Relaxed surfaces of RbHf12B27 (P6/mmm)

Miller indices refer to the conventional cell with roughly a = 5.4 Å, c = 33.1 Å. A slab's termination, or an adsorbate's site, needn't be the most stable one. Unless it was free, the lattice is the bulk crystal's, which may come from another functional.

A (0001) slab with Rb2 beyond the crystal's formula (108 B, 48 Hf and 6 Rb atoms), relaxed in r2SCAN:
162
Lattice="5.4349 0 0 0 9.4135 0 0 0 49.0505" pbc="T T F"
Rb 2.717 8.696 8.046
Rb 0 2.694 8.094
Rb 0 6.199 8.109
B 1.807 0.007 10.726
B 3.628 0.007 10.726
B 0.911 1.56 10.709
B 4.523 1.56 10.709
B 1.812 3.128 10.672
B 3.623 3.128 10.672
B 0.904 4.695 10.665
B 4.531 4.695 10.665
B 1.816 6.286 10.652
B 3.619 6.286 10.652
B 0.91 7.852 10.671
B 4.525 7.852 10.671
Hf 0 3.137 12.346
Hf 2.717 4.709 12.323
Hf 0 6.272 12.328
Hf 2.717 7.843 12.348
Hf 2.717 1.572 12.357
Hf 0 9.409 12.354
B 0.906 1.57 14.098
B 4.529 1.57 14.098
B 1.811 3.14 14.091
B 3.623 3.14 14.091
B 0.906 4.707 14.088
B 4.529 4.707 14.088
B 1.811 6.273 14.087
B 3.624 6.273 14.087
B 0.906 7.841 14.093
B 4.529 7.841 14.093
B 1.812 9.412 14.098
B 3.623 9.412 14.098
Hf 2.717 1.57 15.839
Hf 0 3.139 15.836
Hf 2.717 4.707 15.835
Hf 0 6.274 15.834
Hf 2.717 7.842 15.837
Hf 0 9.412 15.839
B 1.811 -0.001 17.572
B 3.624 -0.001 17.572
B 0.906 1.569 17.572
B 4.529 1.569 17.572
B 1.811 3.138 17.572
B 3.624 3.138 17.572
B 0.906 4.707 17.571
B 4.529 4.707 17.571
B 1.811 6.275 17.571
B 3.624 6.275 17.571
B 0.906 7.844 17.572
B 4.529 7.844 17.572
Hf 0 0 19.309
Hf 2.717 1.569 19.309
Hf 0 3.138 19.309
Hf 2.717 4.706 19.309
Hf 0 6.275 19.309
Hf 2.717 7.844 19.309
B 1.811 0 21.048
B 3.624 0 21.048
B 0.906 1.569 21.048
B 4.529 1.569 21.048
B 1.811 3.138 21.048
B 3.624 3.138 21.048
B 0.906 4.707 21.048
B 4.529 4.707 21.048
B 1.811 6.275 21.048
B 3.624 6.275 21.048
B 0.906 7.844 21.048
B 4.529 7.844 21.048
Hf 0 0 22.788
Hf 2.717 1.569 22.788
Hf 0 3.138 22.788
Hf 2.717 4.707 22.788
Hf 0 6.276 22.788
Hf 2.717 7.844 22.788
B 1.811 0 24.525
B 3.624 0 24.525
B 0.906 1.569 24.525
B 4.529 1.569 24.525
B 1.811 3.138 24.525
B 3.624 3.138 24.525
B 0.906 4.707 24.525
B 4.529 4.707 24.525
B 1.811 6.276 24.525
B 3.624 6.276 24.525
B 0.906 7.845 24.525
B 4.529 7.845 24.525
Hf 0 0 26.263
Hf 2.717 1.569 26.263
Hf 0 3.138 26.263
Hf 2.717 4.707 26.263
Hf 0 6.276 26.263
Hf 2.717 7.845 26.262
B 1.811 0 28.003
B 3.624 0 28.003
B 0.906 1.569 28.003
B 4.529 1.569 28.003
B 1.811 3.138 28.003
B 3.624 3.138 28.003
B 0.906 4.707 28.003
B 4.529 4.707 28.003
B 1.811 6.276 28.003
B 3.624 6.276 28.003
B 0.906 7.845 28.003
B 4.529 7.845 28.003
Hf 0 0 29.742
Hf 2.717 1.569 29.742
Hf 0 3.138 29.742
Hf 2.717 4.707 29.742
Hf 0 6.276 29.742
Hf 2.717 7.845 29.742
B 1.811 0.001 31.478
B 3.624 0.001 31.478
B 0.906 1.57 31.479
B 4.529 1.57 31.479
B 1.811 3.139 31.479
B 3.624 3.139 31.479
B 0.906 4.707 31.479
B 4.529 4.707 31.479
B 1.811 6.276 31.479
B 3.624 6.276 31.479
B 0.906 7.845 31.478
B 4.529 7.845 31.478
Hf 0 0.002 33.212
Hf 2.717 1.571 33.214
Hf 0 3.139 33.216
Hf 2.717 4.706 33.215
Hf 0 6.275 33.214
Hf 2.717 7.844 33.211
B 1.812 0.002 34.952
B 3.623 0.002 34.952
B 0.906 1.573 34.957
B 4.529 1.573 34.957
B 1.811 3.141 34.963
B 3.624 3.141 34.963
B 0.906 4.706 34.962
B 4.529 4.706 34.962
B 1.811 6.273 34.959
B 3.623 6.273 34.959
B 0.906 7.844 34.953
B 4.529 7.844 34.953
Hf 0 0.004 36.696
Hf 2.717 1.571 36.703
Hf 0 3.141 36.723
Hf 2.717 4.705 36.728
Hf 0 6.276 36.704
Hf 2.717 7.842 36.694
B 0.911 7.853 38.341
B 4.523 7.853 38.341
B 1.807 9.407 38.325
B 3.628 9.407 38.325
B 0.91 1.562 38.38
B 4.525 1.562 38.38
B 1.816 3.128 38.399
B 3.619 3.128 38.399
B 0.904 4.719 38.386
B 4.531 4.719 38.386
B 1.812 6.285 38.379
B 3.623 6.285 38.379
Rb 0 3.214 40.942
Rb 2.717 0.718 41.005
Rb 0 6.72 40.956

A (0001) slab with Rb2 beyond the crystal's formula (54 B, 24 Hf and 4 Rb atoms), relaxed in r2SCAN:
82
Lattice="5.4349 0 0 -2.7175 4.7068 0 0 0 49.0505" pbc="T T F"
Rb 2.717 1.569 8.148
Rb 0 3.138 8.148
B 1.81 0 10.672
B 3.625 0 10.672
B -0.905 1.568 10.672
B 0.905 1.568 10.672
B -1.812 3.139 10.672
B 1.812 3.139 10.672
Hf 0 0 12.342
Hf 2.717 1.569 12.342
Hf 0 3.138 12.342
B 1.812 0 14.089
B 3.623 0 14.089
B -0.906 1.569 14.089
B 0.906 1.569 14.089
B -1.812 3.138 14.089
B 1.812 3.138 14.089
Hf 0 0 15.833
Hf 2.717 1.569 15.833
Hf 0 3.138 15.833
B 1.812 0 17.569
B 3.623 0 17.569
B -0.906 1.569 17.569
B 0.906 1.569 17.569
B -1.812 3.138 17.569
B 1.812 3.138 17.569
Hf 0 0 19.306
Hf 2.717 1.569 19.306
Hf 0 3.138 19.306
B 1.812 0 21.046
B 3.623 0 21.046
B -0.906 1.569 21.046
B 0.906 1.569 21.046
B -1.812 3.138 21.046
B 1.812 3.138 21.046
Hf 0 0 22.788
Hf 2.717 1.569 22.788
Hf 0 3.138 22.788
B 1.812 0 24.525
B 3.623 0 24.525
B -0.906 1.569 24.525
B 0.906 1.569 24.525
B -1.812 3.138 24.525
B 1.812 3.138 24.525
Hf 0 0 26.263
Hf 2.717 1.569 26.263
Hf 0 3.138 26.263
B 1.812 0 28.004
B 3.623 0 28.004
B -0.906 1.569 28.004
B 0.906 1.569 28.004
B -1.812 3.138 28.004
B 1.812 3.138 28.004
Hf 0 0 29.745
Hf 2.717 1.569 29.745
Hf 0 3.138 29.745
B 1.812 0 31.482
B 3.623 0 31.482
B -0.906 1.569 31.482
B 0.906 1.569 31.482
B -1.812 3.138 31.482
B 1.812 3.138 31.482
Hf 0 0 33.217
Hf 2.717 1.569 33.218
Hf 0 3.138 33.218
B 1.812 0 34.962
B 3.623 0 34.962
B -0.906 1.569 34.962
B 0.906 1.569 34.962
B -1.812 3.138 34.962
B 1.812 3.138 34.962
Hf 0 0 36.708
Hf 2.717 1.569 36.709
Hf 0 3.138 36.709
B 1.81 0 38.378
B 3.625 0 38.378
B -0.905 1.568 38.378
B 0.905 1.568 38.378
B -1.812 3.139 38.378
B 1.812 3.139 38.378
Rb 2.717 1.569 40.903
Rb 0 3.138 40.903

A (0001) slab (54 B, 24 Hf and 2 Rb atoms), relaxed in r2SCAN:
80
Lattice="5.4349 0 0 -2.7175 4.7068 0 0 0 49.0505" pbc="T T F"
Rb 2.717 1.569 8.133
B 1.819 0.014 10.685
B 3.616 0.014 10.685
B 0.921 1.569 10.685
B 4.514 1.569 10.685
B 1.819 3.124 10.685
B 3.615 3.124 10.685
Hf 0 0 12.32
Hf 0 3.138 12.319
Hf 2.717 1.569 12.375
B -0.904 1.569 14.093
B 0.904 1.569 14.093
B -1.811 3.139 14.093
B 1.811 3.139 14.093
B -0.907 4.705 14.093
B 0.907 4.705 14.093
Hf 0 0 15.838
Hf 2.717 1.569 15.835
Hf 0 3.138 15.838
B 1.812 0 17.572
B 3.623 0 17.572
B -0.906 1.569 17.572
B 0.906 1.569 17.572
B -1.812 3.138 17.572
B 1.812 3.138 17.572
Hf 0 0 19.309
Hf 2.717 1.569 19.309
Hf 0 3.138 19.309
B 1.812 0 21.048
B 3.623 0 21.048
B -0.906 1.569 21.048
B 0.906 1.569 21.048
B -1.812 3.138 21.048
B 1.812 3.138 21.048
Hf 0 0 22.788
Hf 2.717 1.569 22.788
Hf 0 3.138 22.788
B 1.812 0 24.525
B 3.623 0 24.525
B -0.906 1.569 24.525
B 0.906 1.569 24.525
B -1.812 3.138 24.525
B 1.812 3.138 24.525
Hf 0 0 26.263
Hf 2.717 1.569 26.262
Hf 0 3.138 26.263
B 1.812 0 28.003
B 3.623 0 28.003
B -0.906 1.569 28.003
B 0.906 1.569 28.003
B -1.812 3.138 28.003
B 1.812 3.138 28.003
Hf 0 0 29.742
Hf 2.717 1.569 29.742
Hf 0 3.138 29.742
B 1.812 0 31.478
B 3.623 0 31.478
B -0.906 1.569 31.478
B 0.906 1.569 31.478
B -1.812 3.138 31.478
B 1.812 3.138 31.478
Hf 0 0 33.213
Hf 2.717 1.569 33.212
Hf 0 3.138 33.215
B 1.811 0.002 34.957
B 3.624 0.002 34.957
B 0.907 1.567 34.957
B 4.528 1.567 34.957
B 1.813 3.138 34.957
B 3.622 3.138 34.957
Hf 0 0 36.731
Hf 2.717 1.569 36.731
Hf 0 3.138 36.676
B -0.898 1.582 38.365
B 0.898 1.582 38.365
B -1.796 3.138 38.365
B 1.796 3.138 38.365
B -0.898 4.693 38.365
B 0.898 4.693 38.365
Rb 0 3.138 40.918
